Relaxed surfaces of CaBeMnAs2 (P3m1)

Miller indices refer to the conventional cell with roughly a = 4.0 Å, c = 7.0 Å. A slab's termination, or an adsorbate's site, needn't be the most stable one. Unless it was free, the lattice is the bulk crystal's, which may come from another functional.

A (01-11) slab (32 As, 16 Be, 16 Ca and 16 Mn atoms), relaxed in r2SCAN with the first 40 atoms held:
80
Lattice="8.0906 0 0 0 15.5591 0 0 0 26.2096" pbc="T T F"
Mn 2.032 1.831 10.643
Mn 6.077 1.831 10.643
Mn 4.036 9.61 10.643
Mn 8.081 9.61 10.643
As 4.041 0.615 11.329
As 8.086 0.615 11.329
As 2.027 8.394 11.329
As 6.073 8.394 11.329
Ca 0.002 6.2 11.532
Ca 4.047 6.2 11.532
Ca 2.021 13.98 11.532
Ca 6.066 13.98 11.532
As 2.023 4.027 11.744
As 6.068 4.027 11.744
As 0 11.806 11.744
As 4.045 11.806 11.744
Be 4.035 2.797 12.433
Be 8.08 2.797 12.433
Be 2.033 10.576 12.433
Be 6.078 10.576 12.433
Mn 4.036 0.244 13.776
Mn 8.081 0.244 13.776
Mn 2.032 8.024 13.776
Mn 6.077 8.024 13.776
As 4.041 6.808 14.462
As 8.086 6.808 14.462
As 2.027 14.588 14.462
As 6.073 14.588 14.462
Ca 2.021 4.614 14.665
Ca 6.066 4.614 14.665
Ca 0.002 12.394 14.665
Ca 4.047 12.394 14.665
As 0 2.44 14.877
As 4.045 2.44 14.877
As 2.023 10.22 14.877
As 6.068 10.22 14.877
Be 2.033 1.211 15.566
Be 6.078 1.211 15.566
Be 4.035 8.99 15.566
Be 8.08 8.99 15.566
Mn 0.005 3.415 7.684
Mn 4.05 3.415 7.684
Mn 2.018 11.195 7.684
Mn 6.063 11.195 7.684
As 2.039 2.144 8.089
As 6.084 2.144 8.089
As 4.029 9.924 8.089
As 8.074 9.924 8.089
Ca 2.016 7.757 8.438
Ca 6.061 7.757 8.438
Ca 0.007 15.537 8.438
Ca 4.052 15.537 8.438
As 0 5.609 8.685
As 4.046 5.609 8.685
As 2.022 13.388 8.685
As 6.068 13.388 8.685
Be 2.032 4.438 9.377
Be 6.078 4.438 9.377
Be 4.036 12.217 9.377
Be 8.081 12.217 9.377
Mn 0.002 6.316 16.918
Mn 4.048 6.316 16.918
Mn 2.02 14.095 16.918
Mn 6.065 14.095 16.918
Ca 4.044 3.033 17.77
Ca 8.089 3.033 17.77
As 2.018 5.207 17.812
As 6.064 5.207 17.812
Ca 2.024 10.813 17.77
Ca 6.07 10.813 17.77
As 0.004 12.987 17.812
As 4.05 12.987 17.812
As 2.024 0.856 17.927
As 6.07 0.856 17.927
As 4.044 8.636 17.927
As 8.089 8.636 17.927
Be 2.023 7.467 18.035
Be 6.068 7.467 18.035
Be 0 15.246 18.035
Be 4.045 15.246 18.035

A (11-20) slab (24 As, 12 Be, 12 Ca and 12 Mn atoms), relaxed in r2SCAN:
60
Lattice="7.0237 0 0 -0.0042 13.8814 0 0 0 25.1376" pbc="T T F"
As 2.256 2.031 7.305
As 2.254 8.972 7.305
Mn 4.594 2.69 7.509
Mn 4.591 9.63 7.509
As 4.682 5.114 7.637
Ca 0.024 6.895 7.603
As 4.68 12.055 7.637
Ca 0.022 13.835 7.603
Be 2.639 4.175 8.06
Be 2.637 11.116 8.06
Ca 3.463 0.071 9.448
Ca 3.461 7.011 9.448
As 5.841 1.837 9.453
Mn 1.167 2.618 9.454
Be 5.796 4.328 9.535
As 5.839 8.777 9.453
Mn 1.165 9.559 9.454
Be 5.794 11.268 9.535
As 1.158 5.102 9.586
As 1.156 12.043 9.586
Mn 4.68 2.638 11.532
Mn 4.678 9.579 11.532
Ca 7.002 0.011 11.59
As 2.311 1.893 11.559
Be 2.34 4.326 11.615
As 4.673 5.099 11.567
Ca 7 6.952 11.59
As 2.308 8.833 11.559
Be 2.338 11.266 11.615
As 4.671 12.04 11.567
Ca 3.49 0.011 13.548
Be 5.852 4.326 13.522
Ca 3.488 6.952 13.548
Be 5.85 11.266 13.522
As 5.822 1.893 13.578
Mn 1.169 2.638 13.605
As 1.161 5.099 13.57
As 5.82 8.833 13.578
Mn 1.166 9.579 13.605
As 1.159 12.04 13.57
Be 2.284 4.328 15.602
As 4.67 5.102 15.552
Be 2.282 11.268 15.602
As 4.668 12.043 15.552
Ca 6.975 0.071 15.69
As 2.329 1.837 15.684
Mn 4.679 2.618 15.683
Ca 6.973 7.011 15.69
As 2.327 8.777 15.684
Mn 4.677 9.559 15.683
Be 6.151 4.175 17.078
Be 6.149 11.116 17.078
As 1.17 5.114 17.501
Ca 3.536 6.895 17.535
As 1.168 12.055 17.501
Ca 3.533 13.835 17.535
Mn 1.082 2.69 17.629
Mn 1.08 9.63 17.629
As 5.768 2.031 17.833
As 5.766 8.972 17.833

A (01-12) slab (24 As, 12 Be, 12 Ca and 12 Mn atoms), relaxed in r2SCAN with the first 20 atoms held:
60
Lattice="8.0906 0 0 4.0453 9.876 0 0 0 28.3529" pbc="T T F"
As 4.045 0.258 12.446
As 8.091 0.258 12.446
Be 6.078 8.749 12.71
Be 10.124 8.749 12.71
Ca 2.021 2.387 12.935
Ca 6.066 2.387 12.935
Mn 6.077 5.903 13.174
Mn 10.123 5.903 13.174
As 4.041 4.532 13.439
As 8.086 4.532 13.439
As 6.068 7.636 14.914
As 10.113 7.636 14.914
Be 4.035 6.251 15.178
Be 8.08 6.251 15.178
Ca 4.047 9.765 15.403
Ca 8.093 9.765 15.403
Mn 4.036 3.404 15.642
Mn 8.081 3.404 15.642
As 2.027 2.034 15.907
As 6.073 2.034 15.907
As 4.042 5.08 7.619
As 8.087 5.08 7.619
Ca 6.057 7.258 7.952
Ca 10.103 7.258 7.952
Mn 2.012 1.002 8.229
Mn 6.057 1.002 8.229
Be 2.018 4.194 8.225
Be 6.063 4.194 8.225
As 4.021 9.536 8.279
As 8.066 9.536 8.279
As 2.014 2.694 9.999
As 6.059 2.694 9.999
Be 4.031 1.369 10.255
Be 8.076 1.369 10.255
Ca 4.045 4.927 10.536
Ca 8.09 4.927 10.536
Mn 4.042 8.489 10.582
Mn 8.088 8.489 10.582
As 6.078 7.099 10.977
As 10.123 7.099 10.977
As 4.044 5.165 17.351
As 8.089 5.165 17.351
Be 2.027 3.807 17.592
Be 6.072 3.807 17.592
Ca 6.066 7.244 17.969
Ca 10.112 7.244 17.969
Mn 2.027 0.872 18.08
Mn 6.072 0.872 18.08
As 4.048 9.434 18.53
As 8.094 9.434 18.53
Be 4.043 1.624 19.483
Be 8.088 1.624 19.483
As 2.021 2.717 19.752
As 6.066 2.717 19.752
Ca 4.037 4.804 20.364
Ca 8.083 4.804 20.364
Mn 4.036 8.092 20.706
Mn 8.081 8.092 20.706
As 6.056 6.761 20.978
As 10.102 6.761 20.978

A (11-22) slab (16 As, 8 Be, 8 Ca and 8 Mn atoms), relaxed in r2SCAN with the first 16 atoms held:
40
Lattice="7.0237 0 0 -0.0021 8.0336 0 0 0 28.8754" pbc="T T F"
Ca 3.51 5.1 11.826
Mn 4.691 0.37 12.25
As 2.338 7.732 12.636
As 1.169 3.506 12.752
Be 5.852 2.822 13.139
Ca -0.002 6.116 13.57
Mn 1.18 1.379 13.981
As 5.852 0.712 14.375
As 4.681 4.524 14.5
Be 2.34 3.851 14.904
Ca 3.51 7.137 15.321
Mn 4.691 2.407 15.745
As 2.34 1.735 16.131
As 1.169 5.543 16.247
Be 5.852 4.859 16.634
Ca 0 0.12 17.065
As 4.62 0.632 7.672
Ca 3.354 2.997 8.474
Be 2.615 8.017 8.473
Mn 4.63 6.533 8.751
As 2.308 5.711 8.898
As 1.102 1.479 9.331
Be 5.786 0.853 9.655
Ca 0.063 4.063 10.14
Mn 1.177 7.309 10.465
As 5.852 6.645 10.869
As 4.698 2.523 11.058
Be 2.293 1.804 11.424
Mn 1.191 3.432 17.517
As 5.837 2.755 17.913
As 4.692 6.538 17.989
Be 2.361 5.879 18.401
Ca 3.462 1.162 18.743
Mn 4.735 4.466 19.421
As 2.4 3.789 19.69
As 1.167 7.624 19.679
Be 6.222 6.473 19.774
Ca 0.085 2.408 20.53
Mn 1.27 5.539 20.983
As 5.978 5.018 21.465
